Relaxed surfaces of Hf2VFeAl2 (Cmcm)

Miller indices refer to the conventional cell with roughly a = 5.2 Å, b = 9.0 Å, c = 8.4 Å. A slab's termination, or an adsorbate's site, needn't be the most stable one. Unless it was free, the lattice is the bulk crystal's, which may come from another functional.

A (110) slab (8 Al, 4 Fe, 8 Hf and 4 V atoms, net moment 0.4 μB), relaxed in r2SCAN:
24
Lattice="5.1887 0 0 0 8.4023 0 0 0 22.7101" pbc="T T F"
Al 0.114 6.302 7.411
Hf 2.708 4.772 7.75
Hf 2.708 7.832 7.75
Al 3.798 2.101 8.245
Fe 1.271 2.101 8.525
V 0.028 0.019 9.055
V 0.028 4.182 9.055
Al 1.379 6.302 9.831
Fe 3.97 6.302 9.756
Hf 2.616 0.503 10.563
Hf 2.616 3.698 10.563
Al 5.093 2.101 10.691
Al 2.764 6.302 12.02
Hf 0.053 4.704 12.147
Hf 0.053 7.899 12.147
Al 1.289 2.101 12.879
Fe 3.887 2.101 12.954
V 2.64 4.22 13.655
V 2.64 8.383 13.655
Fe 1.397 6.302 14.186
Al 4.058 6.302 14.465
Hf 5.149 0.571 14.96
Hf 5.149 3.63 14.96
Al 2.554 2.101 15.299

A (110) slab with H added as an adsorbate (16 Al, 8 Fe, 1 H, 16 Hf and 8 V atoms, net moment 0.2 μB), relaxed in r2SCAN with the first 24 atoms held:
49
Lattice="5.1887 8.4023 0 -5.1887 8.4023 0 0 0 22.7101" pbc="T T F"
Al 0.114 6.302 6.161
Al 0.114 14.704 6.161
Hf -2.481 4.772 6.5
Hf 2.708 4.772 6.5
Hf -2.481 7.832 6.5
Hf 2.708 7.832 6.5
Al -1.39 10.503 6.995
Al 3.798 10.503 6.995
Fe 1.271 2.101 7.275
Fe 1.271 10.503 7.275
V 0.028 4.182 7.805
V -5.161 8.421 7.805
V 0.028 8.421 7.805
V 0.028 12.584 7.805
Fe -1.219 6.302 8.506
Fe -1.219 14.704 8.506
Al -3.81 6.302 8.581
Al 1.379 6.302 8.581
Hf -2.573 8.905 9.313
Hf 2.616 8.905 9.313
Hf -2.573 12.1 9.313
Hf 2.616 12.1 9.313
Al -0.096 2.101 9.441
Al -0.096 10.503 9.441
Al -2.424 6.299 10.769
Al 2.765 6.305 10.769
Hf 0.056 4.699 10.907
Hf 0.057 7.892 10.893
Hf 0.057 13.114 10.893
Hf 0.056 16.307 10.906
Al 1.286 2.101 11.646
Al 1.285 10.503 11.613
Fe -1.302 10.503 11.692
Fe 3.889 10.503 11.727
V -2.549 4.222 12.407
V -2.541 8.38 12.399
V 2.64 8.381 12.407
V -2.542 12.626 12.399
Fe -3.784 6.301 12.941
Fe 1.405 6.303 12.941
Al -1.121 6.293 13.219
Al -1.121 14.713 13.218
Hf -0.041 8.975 13.703
Hf -0.041 12.031 13.703
Hf -0.023 0.581 13.754
Hf -0.023 3.621 13.754
Al -2.594 10.503 14.023
Al 2.515 10.503 14.006
H -0.167 2.101 15.038

A (110) slab with H added as an adsorbate (16 Al, 8 Fe, 1 H, 16 Hf and 8 V atoms, net moment 1.1 μB), relaxed in r2SCAN with the first 24 atoms held:
49
Lattice="5.1887 8.4023 0 -5.1887 8.4023 0 0 0 22.7101" pbc="T T F"
Al 0.114 6.302 6.161
Al 0.114 14.704 6.161
Hf -2.481 4.772 6.5
Hf 2.708 4.772 6.5
Hf -2.481 7.832 6.5
Hf 2.708 7.832 6.5
Al -1.39 10.503 6.995
Al 3.798 10.503 6.995
Fe 1.271 2.101 7.275
Fe 1.271 10.503 7.275
V 0.028 4.182 7.805
V -5.161 8.421 7.805
V 0.028 8.421 7.805
V 0.028 12.584 7.805
Fe -1.219 6.302 8.506
Fe -1.219 14.704 8.506
Al -3.81 6.302 8.581
Al 1.379 6.302 8.581
Hf -2.573 8.905 9.313
Hf 2.616 8.905 9.313
Hf -2.573 12.1 9.313
Hf 2.616 12.1 9.313
Al -0.096 2.101 9.441
Al -0.096 10.503 9.441
Al -2.429 6.302 10.763
Al 2.742 6.307 10.785
Hf 0.064 4.726 10.906
Hf 0.03 7.901 10.856
Hf 0.052 13.107 10.883
Hf 0.037 16.305 10.902
Al 1.296 2.098 11.624
Al 1.303 10.48 11.626
Fe -1.296 10.512 11.699
Fe 3.896 10.473 11.707
V -2.556 4.223 12.392
V -2.533 8.385 12.402
V -2.535 12.611 12.404
V 2.626 8.355 12.488
Fe -3.781 6.296 12.928
Fe 1.384 6.256 12.966
Al -1.132 6.296 13.201
Al -1.101 14.681 13.203
Hf -0.007 0.565 13.711
Hf -0.027 3.624 13.703
Hf -0.013 8.955 13.703
Hf -0.02 12.034 13.699
H 1.623 7.725 13.902
Al -2.62 10.503 14.046
Al 2.58 10.529 14.039

A (110) slab with S added as an adsorbate (16 Al, 8 Fe, 16 Hf, 1 S and 8 V atoms), relaxed in r2SCAN with the first 24 atoms held:
49
Lattice="5.1887 8.4023 0 -5.1887 8.4023 0 0 0 22.7101" pbc="T T F"
Al 0.114 6.302 6.161
Al 0.114 14.704 6.161
Hf -2.481 4.772 6.5
Hf 2.708 4.772 6.5
Hf -2.481 7.832 6.5
Hf 2.708 7.832 6.5
Al -1.39 10.503 6.995
Al 3.798 10.503 6.995
Fe 1.271 2.101 7.275
Fe 1.271 10.503 7.275
V 0.028 4.182 7.805
V -5.161 8.421 7.805
V 0.028 8.421 7.805
V 0.028 12.584 7.805
Fe -1.219 6.302 8.506
Fe -1.219 14.704 8.506
Al -3.81 6.302 8.581
Al 1.379 6.302 8.581
Hf -2.573 8.905 9.313
Hf 2.616 8.905 9.313
Hf -2.573 12.1 9.313
Hf 2.616 12.1 9.313
Al -0.096 2.101 9.441
Al -0.096 10.503 9.441
Al -2.425 6.302 10.766
Al 2.764 6.301 10.766
Hf 0.053 4.699 10.904
Hf 0.051 7.892 10.884
Hf 0.051 13.114 10.884
Hf 0.053 16.307 10.904
Al 1.271 10.503 11.619
Al 1.255 2.1 11.681
Fe -1.317 10.503 11.667
Fe 3.867 10.503 11.728
V -2.548 4.204 12.373
V -2.523 8.386 12.386
V 2.641 8.399 12.373
V -2.523 12.619 12.386
Fe -3.791 6.294 12.931
Fe 1.398 6.309 12.931
Al -1.134 6.296 13.212
Al -1.134 14.709 13.212
Hf -0.028 8.968 13.706
Hf -0.028 12.037 13.706
Hf -0.045 0.536 13.789
Hf -0.045 3.664 13.79
Al -2.574 10.502 13.999
Al 2.551 10.503 14.088
S -0.744 2.1 15.613

A (110) slab with S added as an adsorbate (16 Al, 8 Fe, 16 Hf, 1 S and 8 V atoms, net moment 0.2 μB), relaxed in r2SCAN with the first 24 atoms held:
49
Lattice="5.1887 8.4023 0 -5.1887 8.4023 0 0 0 22.7101" pbc="T T F"
Al 0.114 6.302 6.161
Al 0.114 14.704 6.161
Hf -2.481 4.772 6.5
Hf 2.708 4.772 6.5
Hf -2.481 7.832 6.5
Hf 2.708 7.832 6.5
Al -1.39 10.503 6.995
Al 3.798 10.503 6.995
Fe 1.271 2.101 7.275
Fe 1.271 10.503 7.275
V 0.028 4.182 7.805
V -5.161 8.421 7.805
V 0.028 8.421 7.805
V 0.028 12.584 7.805
Fe -1.219 6.302 8.506
Fe -1.219 14.704 8.506
Al -3.81 6.302 8.581
Al 1.379 6.302 8.581
Hf -2.573 8.905 9.313
Hf 2.616 8.905 9.313
Hf -2.573 12.1 9.313
Hf 2.616 12.1 9.313
Al -0.096 2.101 9.441
Al -0.096 10.503 9.441
Al -2.433 6.303 10.772
Al 2.756 6.301 10.772
Hf 0.038 4.704 10.884
Hf 0.054 7.896 10.892
Hf 0.054 13.11 10.892
Hf 0.038 16.302 10.884
Al 1.284 10.503 11.616
Fe -1.297 2.101 11.737
Al 1.27 2.101 11.673
Fe -1.312 10.503 11.662
V -2.545 4.221 12.416
V -2.526 8.405 12.393
V 2.644 8.382 12.416
V -2.526 12.601 12.393
Fe -3.795 6.303 12.938
Fe 1.394 6.301 12.938
Al -1.135 6.315 13.215
Al -1.136 14.691 13.215
Hf -0.032 8.968 13.718
Hf -0.032 12.039 13.718
Hf 0.067 0.481 13.755
Hf 0.067 3.72 13.755
Al 2.515 10.503 13.991
Al -2.559 10.503 14.097
S 0.636 2.1 15.567

A (110) slab with S added as an adsorbate (16 Al, 8 Fe, 16 Hf, 1 S and 8 V atoms, net moment 0.3 μB), relaxed in r2SCAN with the first 24 atoms held:
49
Lattice="5.1887 8.4023 0 -5.1887 8.4023 0 0 0 22.7101" pbc="T T F"
Al 0.114 6.302 6.161
Al 0.114 14.704 6.161
Hf -2.481 4.772 6.5
Hf 2.708 4.772 6.5
Hf -2.481 7.832 6.5
Hf 2.708 7.832 6.5
Al -1.39 10.503 6.995
Al 3.798 10.503 6.995
Fe 1.271 2.101 7.275
Fe 1.271 10.503 7.275
V 0.028 4.182 7.805
V -5.161 8.421 7.805
V 0.028 8.421 7.805
V 0.028 12.584 7.805
Fe -1.219 6.302 8.506
Fe -1.219 14.704 8.506
Al -3.81 6.302 8.581
Al 1.379 6.302 8.581
Hf -2.573 8.905 9.313
Hf 2.616 8.905 9.313
Hf -2.573 12.1 9.313
Hf 2.616 12.1 9.313
Al -0.096 2.101 9.441
Al -0.096 10.503 9.441
Al -2.446 6.302 10.744
Al 2.744 6.302 10.78
Hf 0.04 4.707 10.909
Hf 0.04 7.897 10.909
Hf 0.052 13.102 10.884
Hf 0.052 16.306 10.884
Al 1.278 2.132 11.653
Fe -1.299 10.505 11.71
Al 1.278 10.472 11.653
Fe 3.89 10.5 11.71
V -2.535 4.197 12.386
V -2.535 8.407 12.386
V 2.67 8.385 12.401
V -2.518 12.621 12.401
Fe -3.799 6.302 12.902
Fe 1.459 6.302 12.976
Al -1.232 6.302 13.137
Al -1.084 14.704 13.193
Hf -0.025 0.6 13.701
Hf -0.025 12.003 13.701
Hf 0.047 3.806 13.83
Hf 0.047 8.798 13.83
Al -2.603 10.495 14.051
Al 2.586 10.511 14.051
S 0.249 6.302 14.925

A (110) slab (16 Al, 8 Fe, 16 Hf and 8 V atoms, net moment 1.3 μB), relaxed in r2SCAN with the first 24 atoms held:
48
Lattice="5.1887 8.4023 0 -5.1887 8.4023 0 0 0 22.7101" pbc="T T F"
Al 0.114 6.302 6.161
Al 0.114 14.704 6.161
Hf -2.481 4.772 6.5
Hf 2.708 4.772 6.5
Hf -2.481 7.832 6.5
Hf 2.708 7.832 6.5
Al -1.39 10.503 6.995
Al 3.798 10.503 6.995
Fe 1.271 2.101 7.275
Fe 1.271 10.503 7.275
V 0.028 4.182 7.805
V -5.161 8.421 7.805
V 0.028 8.421 7.805
V 0.028 12.584 7.805
Fe -1.219 6.302 8.506
Fe -1.219 14.704 8.506
Al -3.81 6.302 8.581
Al 1.379 6.302 8.581
Hf -2.573 8.905 9.313
Hf 2.616 8.905 9.313
Hf -2.573 12.1 9.313
Hf 2.616 12.1 9.313
Al -0.096 2.101 9.441
Al -0.096 10.503 9.441
Al -2.426 6.302 10.771
Al 2.762 6.301 10.771
Hf 0.053 4.707 10.896
Hf 0.053 7.898 10.897
Hf 0.053 13.108 10.897
Hf 0.053 16.298 10.896
Al 1.292 2.1 11.63
Al 1.29 10.503 11.631
Fe -1.301 10.503 11.703
Fe 3.887 10.503 11.704
V -2.54 4.217 12.405
V -2.542 8.385 12.407
V 2.648 8.386 12.406
V -2.542 12.621 12.407
Fe -3.788 6.3 12.94
Fe 1.401 6.303 12.94
Al -1.126 6.302 13.219
Al -1.126 14.703 13.219
Hf -0.034 0.569 13.712
Hf -0.034 3.632 13.712
Hf -0.036 8.973 13.713
Hf -0.037 12.032 13.713
Al -2.631 10.502 14.051
Al 2.557 10.503 14.053
